Relaxed structures from a DFT study of one Nb atom on free-standing pristine monolayer 1H-MoS2

They can include metastable forms and reference structures, such as a clean host or a free molecule. Learned potentials proposed many of the starting structures, and made any amorphous part.

A slab (Mo27NbS54, net moment 3 μB), relaxed in r2SCAN+rVV10:
82
Lattice="14.2758 8.2421 0 -14.2758 8.2421 0 0 0 17" pbc="T T F"
S -1.584 0.914 6.244
S 1.582 0.914 6.244
S -0.001 3.644 6.211
S -6.352 3.666 6.174
S -3.175 3.668 6.184
S 3.173 3.668 6.184
S 6.349 3.666 6.174
S -11.121 6.42 6.211
S -7.942 6.415 6.181
S -4.763 6.413 6.17
S -1.586 6.399 6.181
S 1.584 6.399 6.181
S 4.761 6.413 6.17
S 7.94 6.415 6.181
S 11.119 6.42 6.211
S -9.513 9.156 6.184
S -6.342 9.16 6.17
S -3.174 9.154 6.17
S -0.001 9.151 6.174
S 3.172 9.154 6.17
S 6.34 9.16 6.17
S 9.511 9.156 6.184
S -4.751 11.912 6.181
S -1.591 11.902 6.184
S 1.589 11.902 6.184
S 4.749 11.912 6.181
S -0.001 14.656 6.244
Mo -3.208 1.851 7.745
Mo 3.206 1.851 7.745
Mo -7.935 4.58 7.734
Mo -4.767 4.588 7.731
Mo 4.765 4.588 7.731
Mo 7.933 4.58 7.734
Mo -6.346 7.329 7.729
Mo -3.176 7.324 7.729
Mo -0.001 7.323 7.734
Mo 3.173 7.324 7.729
Mo 6.344 7.329 7.729
Mo -7.921 10.076 7.731
Mo -4.757 10.073 7.729
Mo -1.591 10.063 7.731
Mo 1.589 10.063 7.731
Mo 4.755 10.073 7.729
Mo 7.918 10.076 7.731
Mo -0.001 12.781 7.744
Mo -0.001 1.855 7.791
Mo -1.589 4.582 7.752
Mo 1.586 4.582 7.752
Mo -12.671 7.315 7.791
Mo -9.515 7.326 7.752
Mo 9.513 7.326 7.752
Mo 12.668 7.315 7.791
Mo -3.175 12.818 7.752
Mo 3.173 12.818 7.752
S -6.352 3.666 9.287
S -3.197 3.685 9.3
S -0.001 3.695 9.332
S 3.195 3.685 9.3
S 6.35 3.666 9.288
S -11.077 6.395 9.332
S -7.922 6.409 9.295
S -4.764 6.416 9.287
S -1.591 6.42 9.295
S 1.588 6.42 9.295
S 4.762 6.417 9.287
S 7.92 6.409 9.295
S 11.075 6.395 9.332
S -9.487 9.167 9.3
S -6.339 9.158 9.287
S -3.177 9.151 9.287
S -0.001 9.151 9.287
S 3.174 9.151 9.287
S 6.336 9.159 9.287
S 9.485 9.167 9.3
S -4.766 11.898 9.295
S -1.595 11.874 9.3
S 1.593 11.874 9.3
S 4.764 11.898 9.295
S -1.657 0.955 9.385
S 1.655 0.956 9.385
S -0.001 14.573 9.385
Nb -0.001 0.002 10.83

A slab (Mo27NbS54, net moment 3 μB), relaxed in r2SCAN+rVV10:
82
Lattice="14.2758 8.2421 0 -14.2758 8.2421 0 0 0 17" pbc="T T F"
S -6.323 3.653 6.211
S -3.152 3.65 6.235
S 3.188 3.65 6.235
S -11.093 6.404 6.222
S -7.918 6.402 6.209
S -4.74 6.396 6.211
S -1.568 6.391 6.222
S 1.604 6.391 6.222
S 4.776 6.396 6.211
S 7.955 6.402 6.21
S -6.328 9.146 6.203
S -3.153 9.146 6.203
S 0.018 9.141 6.209
S 3.189 9.146 6.203
S 6.365 9.146 6.203
S -9.507 9.15 6.221
S 9.544 9.151 6.223
S -7.916 11.896 6.211
S -4.741 11.896 6.203
S -1.565 11.897 6.211
S 1.601 11.896 6.211
S 4.777 11.895 6.203
S -3.147 14.647 6.223
S 0.018 14.644 6.235
S -1.546 0.917 6.296
S 1.583 0.917 6.295
S 0.018 3.628 6.295
Mo -4.747 4.572 7.778
Mo -1.591 4.583 7.801
Mo 1.627 4.583 7.801
Mo 4.783 4.571 7.778
Mo -9.496 7.314 7.776
Mo -6.327 7.316 7.762
Mo -3.158 7.322 7.767
Mo 0.018 7.318 7.776
Mo 3.194 7.322 7.767
Mo 6.363 7.316 7.763
Mo 9.533 7.314 7.777
Mo -11.061 10.074 7.8
Mo -7.905 10.062 7.767
Mo -4.741 10.063 7.758
Mo -1.569 10.062 7.763
Mo 1.605 10.061 7.762
Mo 4.777 10.062 7.758
Mo 7.942 10.062 7.767
Mo 11.098 10.075 7.801
Mo -6.325 12.81 7.763
Mo -3.159 12.804 7.767
Mo 0.018 12.802 7.778
Mo 3.195 12.803 7.767
Mo 6.362 12.809 7.763
Mo -1.569 15.53 7.801
Mo 1.606 15.53 7.801
Mo 0.019 1.821 7.858
S -7.907 6.396 9.322
S -4.747 6.409 9.325
S -1.581 6.431 9.337
S 1.617 6.431 9.338
S 4.783 6.409 9.325
S 7.943 6.396 9.323
S -9.466 9.142 9.338
S -6.319 9.146 9.319
S 6.355 9.146 9.319
S 9.503 9.142 9.338
S -3.158 9.154 9.319
S 0.018 9.154 9.322
S 3.194 9.153 9.319
S -7.902 11.894 9.325
S -4.745 11.888 9.319
S -1.573 11.884 9.325
S 1.61 11.884 9.325
S 4.781 11.887 9.319
S 7.938 11.894 9.325
S -3.174 14.615 9.338
S 3.212 14.615 9.337
S -3.177 3.666 9.354
S 3.213 3.665 9.353
S 0.019 14.615 9.354
S 0.018 3.778 9.458
S -12.562 9.083 9.458
S 12.601 9.085 9.459
Nb 0.02 1.821 10.797

A slab (Mo27NbS54, net moment 3 μB), relaxed in r2SCAN+rVV10:
82
Lattice="14.2758 8.2421 0 -14.2758 8.2421 0 0 0 17" pbc="T T F"
S -1.587 0.919 6.246
S 1.569 0.925 6.212
S -3.17 3.661 6.246
S -0.004 3.661 6.246
S 3.176 3.662 6.186
S 6.348 3.665 6.172
S -11.113 6.417 6.182
S -7.938 6.414 6.176
S -4.761 6.415 6.186
S -1.587 6.392 6.212
S 1.586 6.415 6.186
S 4.763 6.414 6.176
S 7.939 6.417 6.182
S 11.099 6.407 6.186
S -3.172 9.147 6.182
S -0.002 9.147 6.182
S -9.528 9.162 6.182
S -6.349 9.16 6.172
S 3.175 9.16 6.172
S 6.354 9.162 6.182
S 9.532 9.167 6.212
S -4.76 11.901 6.172
S -1.587 11.899 6.175
S 1.586 11.901 6.172
S 4.754 11.907 6.172
S 7.925 11.904 6.186
S 0.003 14.649 6.186
Mo -4.794 4.599 7.747
Mo 1.62 4.599 7.747
Mo 4.769 4.581 7.733
Mo -9.521 7.328 7.735
Mo -6.353 7.335 7.733
Mo 3.179 7.335 7.733
Mo 6.346 7.328 7.736
Mo -7.932 10.076 7.731
Mo -4.762 10.072 7.731
Mo -1.587 10.071 7.735
Mo 1.587 10.072 7.731
Mo 4.758 10.076 7.731
Mo -6.343 12.82 7.731
Mo -3.177 12.81 7.733
Mo 0.003 12.81 7.733
Mo 3.169 12.82 7.731
Mo 6.332 12.823 7.733
Mo -1.587 15.528 7.746
Mo 0.019 1.82 7.792
Mo -1.587 4.603 7.792
Mo -3.175 7.329 7.754
Mo 0 7.329 7.754
Mo 9.514 7.324 7.754
Mo -11.101 10.073 7.754
Mo 7.927 10.073 7.754
Mo 11.082 10.062 7.792
Mo 1.587 15.566 7.754
S 3.202 3.672 9.301
S -7.938 6.414 9.289
S -4.783 6.433 9.301
S -1.587 6.442 9.334
S 1.609 6.433 9.301
S 4.763 6.414 9.289
S 7.923 6.403 9.297
S -12.663 9.142 9.334
S 9.488 9.142 9.334
S -9.508 9.156 9.297
S -6.35 9.164 9.288
S -3.177 9.167 9.296
S 0.002 9.167 9.297
S 3.175 9.164 9.288
S 6.334 9.156 9.297
S -7.925 11.906 9.288
S -4.763 11.899 9.288
S -1.587 11.898 9.289
S 1.588 11.899 9.288
S 4.75 11.906 9.288
S 7.899 11.914 9.301
S -3.181 14.621 9.301
S 0.006 14.621 9.301
S 3.178 14.645 9.296
S -3.243 3.703 9.386
S 0.069 3.703 9.386
S 12.688 9.078 9.386
Nb -1.588 2.748 10.828

A slab (Mo27NbS54, net moment 3 μB), relaxed in r2SCAN+rVV10:
82
Lattice="14.2758 8.2421 0 -14.2758 8.2421 0 0 0 17" pbc="T T F"
S -1.587 0.933 5.809
S -3.179 3.715 5.834
S 0.004 3.713 5.836
S -12.643 9.125 5.811
S 9.468 9.125 5.81
S -6.346 3.677 5.876
S 3.17 3.677 5.877
S 6.344 3.666 5.886
S -7.927 6.417 5.885
S -4.767 6.413 5.892
S -1.587 6.428 5.884
S 1.592 6.412 5.894
S 4.752 6.417 5.886
S 7.923 6.403 5.874
S 11.129 6.433 5.87
S -9.504 9.16 5.876
S -6.34 9.166 5.893
S -3.173 9.167 5.895
S -0.001 9.167 5.896
S 3.166 9.165 5.894
S 6.33 9.16 5.877
S -4.752 11.916 5.888
S -1.587 11.917 5.889
S 1.578 11.916 5.888
S 4.757 11.907 5.886
S 3.178 14.645 5.873
S -0.027 14.675 5.871
Mo 0.033 1.838 7.311
Mo 11.068 10.08 7.307
Mo 3.17 1.831 7.414
Mo -7.932 4.583 7.44
Mo -4.765 4.572 7.439
Mo -1.587 4.582 7.414
Mo 1.589 4.571 7.441
Mo 4.757 4.583 7.441
Mo 7.931 4.584 7.44
Mo -12.695 7.332 7.412
Mo -9.518 7.33 7.434
Mo -6.347 7.333 7.449
Mo -3.175 7.329 7.447
Mo 0 7.329 7.448
Mo 6.344 7.33 7.435
Mo 9.521 7.332 7.412
Mo 12.688 7.411 7.422
Mo -7.933 10.078 7.444
Mo -4.757 10.086 7.45
Mo 4.759 10.078 7.444
Mo 7.932 10.074 7.414
Mo -3.165 12.846 7.437
Mo -0.01 12.846 7.437
Mo 3.17 12.826 7.44
Mo 3.172 7.332 7.451
Mo -1.587 10.086 7.45
Mo 1.583 10.086 7.45
S 1.54 0.913 8.948
S 9.565 9.155 8.947
S -3.141 3.623 9.009
S -0.037 3.62 9.013
S 3.177 3.651 8.988
S 6.345 3.669 8.998
S -11.116 6.421 8.983
S -7.938 6.415 8.999
S -4.763 6.407 8.998
S -1.588 6.402 8.991
S 1.588 6.406 9
S 4.764 6.415 9
S 7.942 6.421 8.984
S 11.125 6.475 8.977
S -9.533 9.162 8.989
S -6.347 9.168 9.004
S -3.173 9.165 9.005
S -0.001 9.165 9.006
S 3.173 9.168 9.005
S 6.359 9.162 8.99
S -4.751 11.93 8.999
S -1.587 11.931 9.001
S 1.577 11.93 9
S 4.757 11.912 8.997
S 7.925 11.894 8.987
S -0.024 14.717 8.976
Nb -1.593 1.675 9.481
S 12.692 8.579 11.191

A slab (Mo27NbS54, net moment 3 μB), relaxed in r2SCAN+rVV10:
82
Lattice="14.2758 8.2421 0 -14.2758 8.2421 0 0 0 17" pbc="T T F"
S 0.021 3.909 6.914
S -7.834 6.311 6.933
S 7.802 6.313 6.931
S -4.705 6.353 6.948
S 4.683 6.364 6.946
S 10.994 6.356 6.948
S -1.588 6.616 6.872
S 1.568 6.655 6.866
S -9.282 8.986 6.852
S 9.24 8.987 6.852
S 12.403 9.012 6.861
S -12.489 9.075 6.918
S -6.271 9.097 6.938
S 6.233 9.104 6.935
S -3.175 9.215 6.936
S 3.145 9.233 6.935
S -0.02 9.299 6.93
S -7.986 11.839 6.944
S 7.96 11.835 6.946
S -4.813 11.884 6.934
S 4.775 11.9 6.936
S -1.617 11.964 6.942
S 1.579 11.971 6.942
S -0.025 14.696 6.948
S -3.087 3.556 7.017
S 3.07 3.577 7.009
S -11.047 6.38 6.95
Nb -1.269 2.392 8.501
Mo 1.333 2.53 8.501
Mo -4.724 4.513 8.5
Mo 4.714 4.528 8.501
Mo -1.575 4.938 8.5
Mo 1.562 5 8.501
Mo -9.382 7.232 8.5
Mo 9.345 7.228 8.5
Mo -6.279 7.261 8.5
Mo 6.248 7.269 8.5
Mo -3.164 7.396 8.5
Mo 3.145 7.413 8.501
Mo -0.014 7.501 8.501
Mo -10.721 9.768 8.5
Mo 10.686 9.77 8.5
Mo -7.852 9.988 8.5
Mo 7.809 9.982 8.5
Mo -4.752 10.073 8.5
Mo 4.718 10.087 8.5
Mo -1.606 10.152 8.5
Mo 1.568 10.158 8.501
Mo -6.42 12.751 8.5
Mo -3.247 12.803 8.5
Mo 3.203 12.82 8.5
Mo 6.389 12.754 8.5
Mo -0.021 12.873 8.5
Mo -1.682 15.498 8.5
Mo 1.616 15.517 8.5
S -3.087 3.555 9.983
S 3.07 3.577 9.993
S 0.02 3.909 10.088
S -7.834 6.311 10.068
S 7.802 6.313 10.069
S -11.047 6.381 10.05
S -4.705 6.353 10.053
S 4.684 6.364 10.055
S 10.994 6.356 10.051
S -1.589 6.616 10.129
S 1.568 6.656 10.136
S -9.282 8.986 10.148
S 9.241 8.987 10.147
S 12.402 9.011 10.14
S -12.488 9.074 10.083
S -6.271 9.097 10.063
S 6.233 9.104 10.065
S -3.175 9.215 10.065
S 3.145 9.233 10.066
S -0.02 9.299 10.071
S -7.986 11.839 10.057
S 7.96 11.835 10.054
S -4.813 11.884 10.066
S 4.776 11.9 10.065
S -1.617 11.965 10.059
S 1.579 11.971 10.058
S -0.025 14.697 10.052

A slab (Mo27NbS54, net moment 3 μB), relaxed in r2SCAN+rVV10:
82
Lattice="14.2758 8.2421 0 -14.2758 8.2421 0 0 0 17" pbc="T T F"
S -0.002 3.859 6.603
S -6.354 3.677 6.726
S 6.353 3.678 6.724
S -7.911 6.41 6.736
S -4.724 6.413 6.739
S 4.722 6.413 6.738
S 7.909 6.411 6.736
S -6.287 9.155 6.718
S 6.286 9.156 6.719
S -3.195 3.623 6.771
S 3.193 3.623 6.769
S -11.106 6.418 6.842
S -1.587 6.436 6.756
S 1.585 6.436 6.755
S 11.102 6.418 6.843
S -12.533 9.069 6.809
S 12.53 9.069 6.811
S -9.473 9.152 6.777
S -3.121 9.189 6.77
S -0.001 9.195 6.8
S 3.119 9.189 6.77
S 9.471 9.153 6.779
S -4.729 11.919 6.764
S 4.727 11.919 6.764
S -1.529 11.977 6.86
S 1.527 11.977 6.86
S -0.002 14.783 7.032
Mo -0.001 1.882 7.914
Mo -7.924 4.583 8.296
Mo -4.765 4.582 8.301
Mo -1.611 4.574 8.282
Mo 1.609 4.575 8.281
Mo 4.763 4.582 8.298
Mo 7.921 4.583 8.295
Mo -9.445 7.309 8.337
Mo -6.311 7.325 8.285
Mo -3.158 7.341 8.314
Mo -0.001 7.333 8.326
Mo 3.155 7.341 8.313
Mo 6.309 7.325 8.284
Mo 9.443 7.309 8.338
Mo -7.855 10.08 8.273
Mo -4.732 10.074 8.304
Mo 4.73 10.074 8.304
Mo 7.853 10.08 8.275
Mo -11.004 10.059 8.397
Mo -1.573 10.1 8.37
Mo 1.57 10.1 8.37
Mo 11.002 10.059 8.399
Mo -3.188 12.816 8.371
Mo 3.186 12.816 8.371
Mo -12.525 7.367 8.541
Mo 12.522 7.367 8.542
Mo -0.001 12.89 8.476
S -0.001 3.487 9.73
S -6.3 9.15 9.845
S 6.298 9.149 9.846
S -7.92 11.905 9.844
S 7.918 11.906 9.846
S -3.197 3.69 9.877
S 3.195 3.69 9.874
S -7.858 6.397 9.867
S -4.747 6.414 9.855
S -1.586 6.389 9.86
S 1.584 6.389 9.859
S 4.744 6.413 9.854
S 7.855 6.396 9.867
S -0.001 9.147 9.915
S -9.326 9.163 9.865
S -3.171 9.159 9.887
S 3.169 9.158 9.887
S 9.323 9.163 9.867
S -4.798 11.884 9.877
S 4.795 11.884 9.877
S -10.942 6.332 9.964
S 10.939 6.331 9.966
S -1.607 11.915 9.962
S 1.604 11.915 9.962
Nb -0.001 1.023 10.142
S -0.001 14.811 10.09
S -11.986 8.951 10.396
S 11.984 8.951 10.397

A slab (Mo27NbS54, net moment 3 μB), relaxed in r2SCAN+rVV10:
82
Lattice="14.2758 8.2421 0 -14.2758 8.2421 0 0 0 17" pbc="T T F"
S 0.127 4.332 6.45
S -2.937 3.474 6.912
S 3.228 3.634 6.923
S -7.891 6.382 6.942
S -4.693 6.397 6.929
S 1.658 6.605 6.948
S -1.58 6.69 6.87
S 7.994 11.862 6.941
S 4.754 6.436 6.989
S 7.898 6.37 7.033
S -9.529 9.132 6.987
S -6.318 9.143 6.954
S 6.333 9.139 6.999
S 9.471 9.052 7.033
S 3.17 9.228 7.028
S -3.147 9.251 7.02
S 0.024 9.298 7.041
S -7.927 11.897 6.977
S 4.777 11.895 7.003
S 3.214 14.621 7.005
S 12.448 8.777 7.124
S -4.774 11.885 7.05
S -1.56 11.969 7.144
S 1.562 11.976 7.112
S -3.265 14.524 7.119
S 1.425 0.957 7.235
S -0.005 14.701 7.286
Mo -0.62 2.455 7.515
Mo -1.52 4.862 8.338
Mo 1.632 4.661 8.355
Mo -4.663 4.54 8.457
Mo -7.861 4.56 8.507
Mo 4.746 4.581 8.518
Mo -9.449 7.279 8.541
Mo -6.298 7.292 8.485
Mo -3.15 7.38 8.518
Mo 0.014 7.428 8.523
Mo -7.911 10.044 8.511
Mo 7.92 10.053 8.543
Mo 3.219 1.857 8.584
Mo 6.318 7.309 8.568
Mo 3.191 7.381 8.562
Mo 11.013 9.914 8.623
Mo -4.781 10.048 8.568
Mo -1.575 10.113 8.637
Mo 1.615 10.125 8.629
Mo 4.779 10.078 8.569
Mo -6.39 12.783 8.585
Mo 3.239 12.819 8.606
Mo 9.422 7.24 8.651
Mo -12.452 7.274 8.717
Mo -3.246 12.742 8.687
Mo 0.02 12.849 8.738
Mo -1.841 15.361 8.835
Nb -0.079 0.893 9.421
S -0.047 3.483 9.597
S -6.244 3.679 10.046
S -3.026 3.704 9.96
S 3.125 3.71 10.041
S -4.711 6.353 10.027
S 1.575 6.386 10.036
S -7.835 6.375 10.067
S 4.734 6.393 10.111
S -1.554 6.473 10.074
S -9.424 9.139 10.076
S -6.354 9.088 10.079
S -3.192 9.147 10.134
S 6.342 9.153 10.117
S -7.987 11.859 10.095
S 4.864 11.897 10.114
S -10.897 6.332 10.214
S 7.818 6.35 10.17
S 9.374 9.126 10.172
S 0.029 9.177 10.163
S 3.208 9.174 10.154
S -4.863 11.809 10.178
S -1.597 11.888 10.25
S 1.662 11.924 10.219
S -3.418 14.461 10.328
S 0.068 14.756 10.275
S -12.259 9.048 10.457
S 12.181 8.889 10.55

A slab (Mo27NbS54, net moment 3 μB), relaxed in r2SCAN+rVV10:
82
Lattice="14.2758 8.2421 0 -14.2758 8.2421 0 0 0 17" pbc="T T F"
S 0.424 3.946 5.891
Mo -0.775 3.215 7.478
S -1.595 0.932 7.818
S -3.157 3.626 7.83
S 3.13 3.62 7.906
S -7.927 6.398 7.896
S -4.749 6.415 7.901
S -1.577 6.387 7.932
S 1.56 6.353 7.898
S 4.752 6.381 7.875
S 7.935 6.386 7.874
S -12.654 9.136 7.936
S -9.512 9.14 7.912
S -6.34 9.139 7.896
S -3.164 9.135 7.899
S 0.005 9.131 7.897
S 3.168 9.127 7.879
S 6.347 9.137 7.873
S 9.516 9.139 7.875
S -7.942 11.879 7.887
S -4.758 11.88 7.882
S -1.576 11.88 7.887
S 1.595 11.884 7.891
S 4.763 11.883 7.883
S 7.936 11.898 7.884
S -3.155 14.629 7.88
S 0.032 14.631 7.903
S 3.185 14.633 7.906
Mo 1.53 4.518 9.442
Mo -4.75 4.577 9.442
Mo 4.745 4.559 9.442
Mo 3.17 7.293 9.435
Mo 6.346 7.303 9.428
Mo 9.525 7.307 9.428
Mo 4.762 10.046 9.433
Mo -4.753 10.058 9.448
Mo 1.594 10.05 9.443
Mo 7.935 10.055 9.429
Mo 11.09 10.057 9.444
Mo -6.346 12.801 9.435
Mo -3.169 12.798 9.435
Mo 0.007 12.798 9.448
Mo 3.186 12.792 9.449
Mo 6.35 12.8 9.441
Mo -1.567 15.545 9.441
Mo -1.623 4.597 9.536
Mo -9.504 7.302 9.464
Mo -6.339 7.309 9.455
Mo -3.169 7.319 9.476
Mo 0.006 7.303 9.462
Mo -11.083 10.057 9.484
Mo -7.921 10.054 9.454
Mo -1.58 10.056 9.452
Mo 1.611 15.527 9.483
Nb 0.043 1.791 9.585
S -3.209 3.63 11.024
S 3.144 3.672 11.005
S -7.919 6.381 11.011
S -4.761 6.386 11.015
S 1.594 6.355 10.994
S 4.76 6.391 10.988
S 7.935 6.393 10.984
S -9.485 9.137 11.025
S -6.334 9.143 11.01
S 0.015 9.145 11.006
S 3.179 9.125 10.992
S 6.35 9.133 10.985
S 9.508 9.133 10.989
S -3.17 9.159 11.015
S -7.935 11.896 10.998
S -4.759 11.895 10.995
S -1.585 11.889 11.001
S 1.594 11.878 11.003
S 4.771 11.869 10.998
S 7.939 11.891 10.991
S -3.161 14.628 10.986
S -0.004 14.625 11.01
S 3.2 14.604 11.023
S -0.017 3.697 11.084
S -1.572 6.453 11.066
S -12.598 9.09 11.109
S 12.629 9.103 11.051

A slab (Mo27NbS54, net moment 3 μB), relaxed in r2SCAN+rVV10:
82
Lattice="14.2758 8.2421 0 -14.2758 8.2421 0 0 0 17" pbc="T T F"
S -6.269 3.622 6.945
S 3.146 3.621 6.948
S -0.03 3.879 6.918
S -10.819 6.257 6.852
S -7.783 6.348 6.931
S 7.817 6.323 6.93
S 10.925 6.306 6.871
S -4.675 6.397 6.943
S 4.704 6.373 6.942
S 1.582 6.476 6.95
S -1.556 6.701 6.852
S -12.421 8.984 6.86
S 9.312 9.02 6.864
S -9.417 9.092 6.949
S -6.301 9.122 6.934
S 6.291 9.097 6.934
S 12.464 9.054 6.913
S 3.167 9.176 6.936
S -3.158 9.253 6.938
S 0.036 9.293 6.932
S -7.968 11.85 6.941
S 4.859 11.836 6.935
S -4.808 11.875 6.936
S -1.565 11.981 6.948
S 1.63 11.967 6.946
S -3.049 3.619 7.007
S 0.049 14.781 7.017
Nb 0.148 0.454 8.5
Mo -1.274 2.637 8.5
Mo -7.835 4.525 8.5
Mo 4.722 4.536 8.5
Mo -4.694 4.567 8.5
Mo 1.615 4.632 8.5
Mo -1.514 5.063 8.5
Mo -12.219 7.118 8.5
Mo -9.347 7.227 8.5
Mo 9.372 7.227 8.5
Mo 12.371 7.158 8.5
Mo -6.248 7.297 8.5
Mo 6.279 7.269 8.5
Mo -3.139 7.438 8.5
Mo 3.157 7.355 8.5
Mo 0.013 7.492 8.5
Mo 10.748 9.843 8.5
Mo -10.996 10.027 8.5
Mo -7.88 10.019 8.5
Mo 4.765 10.033 8.5
Mo 7.868 10.007 8.5
Mo -4.762 10.08 8.5
Mo 1.62 10.147 8.5
Mo -1.564 10.165 8.5
Mo -6.404 12.765 8.5
Mo -3.238 12.795 8.5
Mo 3.311 12.763 8.5
Mo 0.038 12.885 8.5
S -3.049 3.618 9.992
S 0.049 14.782 9.983
S -6.269 3.622 10.055
S 3.146 3.621 10.052
S -0.03 3.879 10.082
S -10.819 6.257 10.148
S -7.784 6.348 10.069
S 7.817 6.324 10.071
S 10.925 6.307 10.129
S -4.675 6.397 10.057
S 4.704 6.373 10.058
S 1.582 6.475 10.05
S -1.556 6.7 10.148
S -12.421 8.984 10.139
S 9.312 9.02 10.135
S -9.417 9.091 10.051
S -6.301 9.122 10.066
S 6.291 9.097 10.065
S 12.464 9.054 10.087
S 3.167 9.176 10.064
S -3.158 9.253 10.063
S 0.036 9.293 10.068
S -7.968 11.85 10.059
S 4.859 11.836 10.065
S -4.808 11.875 10.065
S -1.565 11.981 10.053
S 1.63 11.967 10.054

A slab (Mo27NbS54, net moment 3 μB), relaxed in r2SCAN+rVV10:
82
Lattice="14.2758 8.2421 0 -14.2758 8.2421 0 0 0 17" pbc="T T F"
S 2.084 1.202 5.808
Nb 0.928 0.538 7.52
S -1.534 0.908 7.99
S 3.127 3.611 8.024
S -6.353 3.667 8.002
S -3.166 3.673 8.014
S 6.322 3.65 8
S -7.947 6.416 8.017
S -4.766 6.408 8.003
S -1.583 6.395 8.011
S 1.582 6.395 8.017
S 4.741 6.391 8.001
S 7.924 6.407 7.995
S 11.11 6.415 8.01
S -9.586 9.145 8.024
S -6.371 9.153 8.001
S -3.182 9.152 7.996
S -0.002 9.15 8.001
S 3.167 9.154 8.003
S 6.334 9.154 7.996
S 9.518 9.163 8.002
S -4.766 11.902 7.995
S -1.582 11.905 8.001
S 1.598 11.906 8.013
S 4.747 11.916 8.011
S 0.019 14.704 7.989
S 0.025 3.624 8.053
S -11.125 6.452 8.053
Mo -3.17 1.84 9.561
Mo 3.098 1.789 9.579
Mo -4.763 4.577 9.56
Mo -1.587 4.578 9.587
Mo 1.582 4.572 9.589
Mo 4.74 4.559 9.563
Mo 7.92 4.573 9.55
Mo -9.525 7.327 9.589
Mo -6.351 7.325 9.561
Mo -3.177 7.324 9.557
Mo -0.004 7.325 9.566
Mo 3.167 7.323 9.561
Mo 6.335 7.318 9.551
Mo 9.514 7.326 9.553
Mo 12.686 7.325 9.587
Mo -7.958 10.069 9.563
Mo -4.771 10.07 9.551
Mo -1.592 10.07 9.551
Mo 1.581 10.072 9.56
Mo 4.754 10.072 9.557
Mo 7.924 10.071 9.551
Mo -3.175 12.819 9.553
Mo 0.008 12.821 9.56
Mo 3.171 12.822 9.587
Mo 6.341 12.82 9.566
Mo -0.024 1.858 9.692
Mo 1.597 15.536 9.691
S 3.165 3.629 11.13
S -3.185 3.656 11.125
S 6.334 3.658 11.112
S -7.922 6.408 11.127
S -4.762 6.41 11.115
S -1.596 6.422 11.124
S 1.588 6.421 11.127
S 4.752 6.399 11.112
S 7.922 6.406 11.105
S 11.087 6.402 11.117
S 6.34 9.149 11.108
S -9.55 9.17 11.13
S -6.359 9.159 11.112
S -3.183 9.159 11.107
S -0.009 9.16 11.115
S 3.17 9.156 11.115
S 9.511 9.163 11.108
S -4.767 11.901 11.105
S -1.585 11.898 11.107
S 1.573 11.899 11.124
S 4.763 11.892 11.125
S 7.927 11.898 11.115
S 1.57 0.907 11.192
S 0.003 3.722 11.19
S -11.052 6.385 11.19
S 12.642 9.137 11.166
S -0.042 14.623 11.165

A slab (Mo27NbS54, net moment 3 μB), relaxed in r2SCAN+rVV10:
82
Lattice="14.2758 8.2421 0 -14.2758 8.2421 0 0 0 17" pbc="T T F"
S 1.603 1.538 6.607
Nb -12.988 7.499 6.592
S -0.529 14.327 6.607
S -1.632 0.942 6.952
S -0.045 3.819 7.043
S 10.946 6.37 7.043
S -6.345 3.663 7.147
S -3.194 3.703 7.084
S 3.224 3.772 7.096
S 4.759 6.436 7.15
S 7.882 6.393 7.13
S -1.597 6.46 7.13
S 1.592 6.463 7.122
S -9.484 9.128 7.127
S -3.195 9.144 7.15
S 0.001 9.161 7.141
S 9.471 9.156 7.083
S -1.655 11.805 7.096
S -7.934 11.902 7.141
S -4.802 11.872 7.123
S 1.628 11.89 7.126
S -10.999 6.349 7.233
S -7.882 6.393 7.18
S -4.749 6.415 7.151
S -6.342 9.144 7.157
S 6.346 9.146 7.151
S 3.186 9.161 7.156
S 4.798 11.87 7.18
Mo -0.003 1.899 8.465
Mo 12.629 7.294 8.465
Mo -3.174 1.832 8.583
Mo 3.16 1.875 8.57
Mo 1.581 4.617 8.641
Mo -3.208 12.806 8.641
Mo -0.044 12.809 8.57
Mo -7.9 4.56 8.733
Mo -4.747 4.573 8.691
Mo -1.601 4.609 8.651
Mo 4.769 4.604 8.697
Mo -9.444 7.311 8.749
Mo -6.312 7.318 8.724
Mo -3.172 7.329 8.712
Mo 0.001 7.338 8.696
Mo 3.17 7.335 8.709
Mo 6.342 7.323 8.711
Mo 9.483 7.323 8.651
Mo 4.781 10.048 8.723
Mo -7.935 10.071 8.696
Mo -4.768 10.07 8.71
Mo -1.603 10.051 8.697
Mo 1.586 10.077 8.695
Mo 7.941 10.066 8.69
Mo -6.355 12.813 8.696
Mo 3.221 12.764 8.749
Mo -12.498 7.216 8.932
S -1.53 0.883 10.026
S 1.542 0.99 10.101
S -0.01 3.624 10.142
S 11.132 6.437 10.142
S -0.086 14.653 10.101
S -3.147 3.619 10.201
S 3.153 3.649 10.188
S -1.578 6.401 10.25
S 1.578 6.4 10.247
S 7.943 6.407 10.25
S -9.566 9.197 10.22
S 9.568 9.157 10.201
S -4.754 11.917 10.247
S -1.584 11.928 10.188
S 1.528 11.926 10.22
S -6.306 3.64 10.267
S 6.338 3.659 10.257
S -7.865 6.4 10.297
S -4.731 6.389 10.273
S 4.753 6.414 10.272
S 6.377 9.144 10.272
S -6.353 9.164 10.269
S -3.178 9.16 10.272
S 0 9.164 10.257
S 3.163 9.161 10.269
S 4.8 11.852 10.296
S -10.894 6.288 10.408
